Relaxed structures from a DFT study of a free-standing (100) film of 6 cation layers cut from β (C2/m) Ga2O3; indexed on a 12.2 × 3.0 × 5.8 Å cell, 2×1 cell, with 2 NH3 taken up on each face per 35 Å² cell

They can include metastable forms, forms that only their symmetry keeps from distorting, and reference structures, such as a clean host or a free molecule. Many lattices were held, and may come from another functional. Learned potentials proposed many of the starting structures, and made any amorphous part.

A film (24 Ga, 12 H, 4 N and 36 O atoms), relaxed in r2SCAN+rVV10:
76
Lattice="6.0842 0 0 0 5.8131 0 0 0 37.1" pbc="T T F"
H 3.268 3.944 6.987
N 2.675 3.557 7.711
H 3.094 2.682 8.014
H 0.794 3.12 8.116
H 5.723 1.929 8.329
H 5.269 3.515 8.365
H 2.697 4.187 8.513
N 6.01 2.862 8.599
O 1.575 1.6 10.581
O 4.524 1.594 10.581
O 1.581 4.167 10.593
O 4.523 4.163 10.601
Ga 0.018 2.879 10.69
Ga 3.053 2.867 10.921
Ga 1.541 5.794 11.508
Ga 4.557 5.79 11.512
O 0.008 5.806 12.545
O 3.048 5.81 12.582
O 0.01 2.864 12.664
O 3.051 2.862 12.785
Ga 1.497 2.893 13.755
Ga 4.606 2.893 13.753
Ga 0.008 5.718 14.501
Ga 3.05 5.704 14.509
O 1.518 4.504 14.626
O 4.583 4.504 14.625
O 1.516 1.281 14.685
O 4.583 1.281 14.684
O 0.006 0.122 16.524
O 3.049 0.116 16.511
O 0.006 2.724 16.588
O 3.048 2.717 16.584
Ga 1.525 1.503 16.688
Ga 4.571 1.503 16.687
Ga 0.005 4.332 17.475
Ga 3.047 4.326 17.471
O 1.528 4.368 18.512
O 4.566 4.368 18.512
O 1.528 1.389 18.617
O 4.566 1.389 18.617
Ga 0.004 1.426 19.655
Ga 3.047 1.431 19.658
Ga 1.522 4.255 20.441
Ga 4.568 4.255 20.441
O 0.003 3.034 20.542
O 3.046 3.039 20.545
O 0.003 5.634 20.604
O 3.045 5.64 20.617
O 1.51 4.476 22.444
O 4.578 4.476 22.443
O 1.511 1.253 22.502
O 4.576 1.253 22.499
Ga 0.001 0.04 22.626
Ga 3.043 0.053 22.617
Ga 1.487 2.863 23.374
Ga 4.597 2.863 23.371
O 3.043 2.891 24.34
O 6.083 2.888 24.463
O 3.048 5.757 24.544
O 0.002 5.76 24.581
Ga 1.538 5.774 25.614
Ga 4.555 5.769 25.619
Ga 3.039 2.884 26.203
Ga 6.075 2.869 26.437
O 1.571 1.588 26.523
O 4.512 1.583 26.534
O 4.519 4.149 26.545
O 1.57 4.157 26.542
N 0.103 2.889 28.527
H 3.456 1.562 28.593
H 0.85 2.238 28.746
H 0.393 3.823 28.791
H 5.327 2.628 29.023
H 3.034 3.051 29.121
N 3.454 2.172 29.411
H 2.85 1.762 30.113

A film (24 Ga, 12 H, 4 N and 36 O atoms), relaxed in r2SCAN+rVV10:
76
Lattice="6.0842 0 0 0 5.8131 0 0 0 36.6" pbc="T T F"
H 2.547 5.642 7.005
N 2.077 0.305 7.769
H 0.355 3.598 7.877
H 0.658 1.963 8.044
H 5.183 2.535 7.997
H 2.798 0.818 8.273
N 0.04 2.739 8.314
H 1.806 5.397 8.44
O 4.505 1.592 10.295
O 1.563 4.19 10.306
O 4.53 4.157 10.315
O 1.571 1.617 10.371
Ga 0.002 2.876 10.414
Ga 3.046 2.894 10.639
Ga 4.55 5.788 11.226
Ga 1.531 5.798 11.269
O 3.052 5.797 12.316
O 6.072 5.805 12.281
O 6.08 2.87 12.392
O 3.047 2.872 12.508
Ga 1.49 2.891 13.474
Ga 4.596 2.895 13.486
Ga 3.045 5.7 14.245
Ga 6.083 5.716 14.236
O 1.511 1.281 14.411
O 4.575 1.282 14.418
O 1.51 4.502 14.35
O 4.576 4.5 14.368
O 3.042 0.117 16.245
O 0.003 0.123 16.255
O 0.002 2.724 16.32
O 3.043 2.719 16.319
Ga 1.52 1.504 16.418
Ga 4.566 1.505 16.42
Ga 0.001 4.332 17.207
Ga 3.043 4.327 17.208
O 1.522 4.37 18.247
O 4.564 4.37 18.246
O 1.523 1.39 18.35
O 4.565 1.39 18.351
Ga 0.002 1.433 19.389
Ga 3.044 1.428 19.39
Ga 1.525 4.257 20.178
Ga 4.562 4.256 20.176
O 0.002 3.042 20.277
O 3.043 3.036 20.277
O 3.043 5.637 20.342
O 0.004 5.643 20.351
O 1.535 1.257 22.245
O 4.554 1.259 22.228
O 1.534 4.479 22.185
O 4.555 4.478 22.179
Ga 3.046 0.044 22.361
Ga 0 0.059 22.351
Ga 1.556 2.868 23.12
Ga 4.534 2.865 23.11
O 6.083 2.887 24.087
O 3.049 2.889 24.203
O 3.057 5.768 24.316
O 6.077 5.776 24.281
Ga 1.514 5.776 25.328
Ga 4.579 5.785 25.371
Ga 0 2.865 25.956
Ga 3.043 2.883 26.182
O 1.476 4.142 26.223
O 1.482 1.57 26.292
O 4.6 1.602 26.282
O 4.625 4.167 26.301
H 1.234 0.33 28.169
N 3.005 3.016 28.282
H 0.216 4.928 28.313
H 3.942 3.238 28.597
H 2.372 3.778 28.556
H 2.708 2.15 28.717
N 0.944 5.419 28.83
H 0.477 0.084 29.595

A film (24 Ga, 12 H, 4 N and 36 O atoms), relaxed in r2SCAN+rVV10:
76
Lattice="6.0842 0 0 0 5.8131 0 0 0 36.6" pbc="T T F"
H 3.236 0.062 7.016
N 3.701 0.554 7.773
H 5.794 3.694 7.915
H 5.269 2.117 8.043
H 0.809 2.465 7.957
N 6.001 2.786 8.313
H 2.963 0.916 8.377
H 4.135 5.651 8.355
O 1.586 1.597 10.282
O 1.559 4.165 10.311
O 4.525 4.199 10.307
O 4.526 1.625 10.379
Ga 0.003 2.886 10.414
Ga 3.047 2.904 10.635
Ga 1.539 5.796 11.224
Ga 4.559 5.803 11.269
O 0.019 5.812 12.28
O 3.036 5.805 12.313
O 0.013 2.877 12.39
O 3.044 2.878 12.504
Ga 1.497 2.9 13.484
Ga 4.602 2.896 13.471
Ga 0.008 5.72 14.234
Ga 3.046 5.705 14.242
O 4.581 4.507 14.346
O 1.517 1.287 14.415
O 4.581 1.286 14.407
O 1.516 4.505 14.366
O 3.051 0.122 16.242
O 0.005 0.128 16.251
O 0.006 2.73 16.315
O 3.05 2.725 16.315
Ga 1.526 1.51 16.415
Ga 4.572 1.51 16.413
Ga 0.006 4.337 17.203
Ga 3.049 4.333 17.205
O 1.528 4.376 18.242
O 4.57 4.376 18.243
O 1.528 1.396 18.344
O 4.57 1.396 18.345
Ga 0.007 1.438 19.382
Ga 3.049 1.433 19.384
Ga 1.53 4.261 20.173
Ga 4.568 4.26 20.172
O 0.008 3.046 20.272
O 3.048 3.041 20.272
O 0.009 5.649 20.346
O 3.048 5.642 20.336
O 1.542 1.264 22.239
O 4.56 1.266 22.223
O 1.54 4.486 22.179
O 4.561 4.484 22.173
Ga 0.007 0.066 22.345
Ga 3.053 0.051 22.354
Ga 1.562 2.875 23.114
Ga 4.54 2.871 23.106
O 0.006 2.893 24.082
O 3.055 2.895 24.198
O 0 5.782 24.274
O 3.063 5.773 24.309
Ga 1.521 5.781 25.321
Ga 4.586 5.79 25.363
Ga 0.006 2.87 25.951
Ga 3.049 2.889 26.175
O 1.481 4.147 26.218
O 1.489 1.575 26.285
O 4.606 1.607 26.275
O 4.631 4.173 26.293
H 1.254 0.362 28.154
N 3.018 3.026 28.276
H 0.26 4.942 28.309
H 3.959 3.24 28.585
H 2.395 3.797 28.55
H 2.715 2.165 28.716
N 0.979 5.45 28.82
H 0.505 0.111 29.584
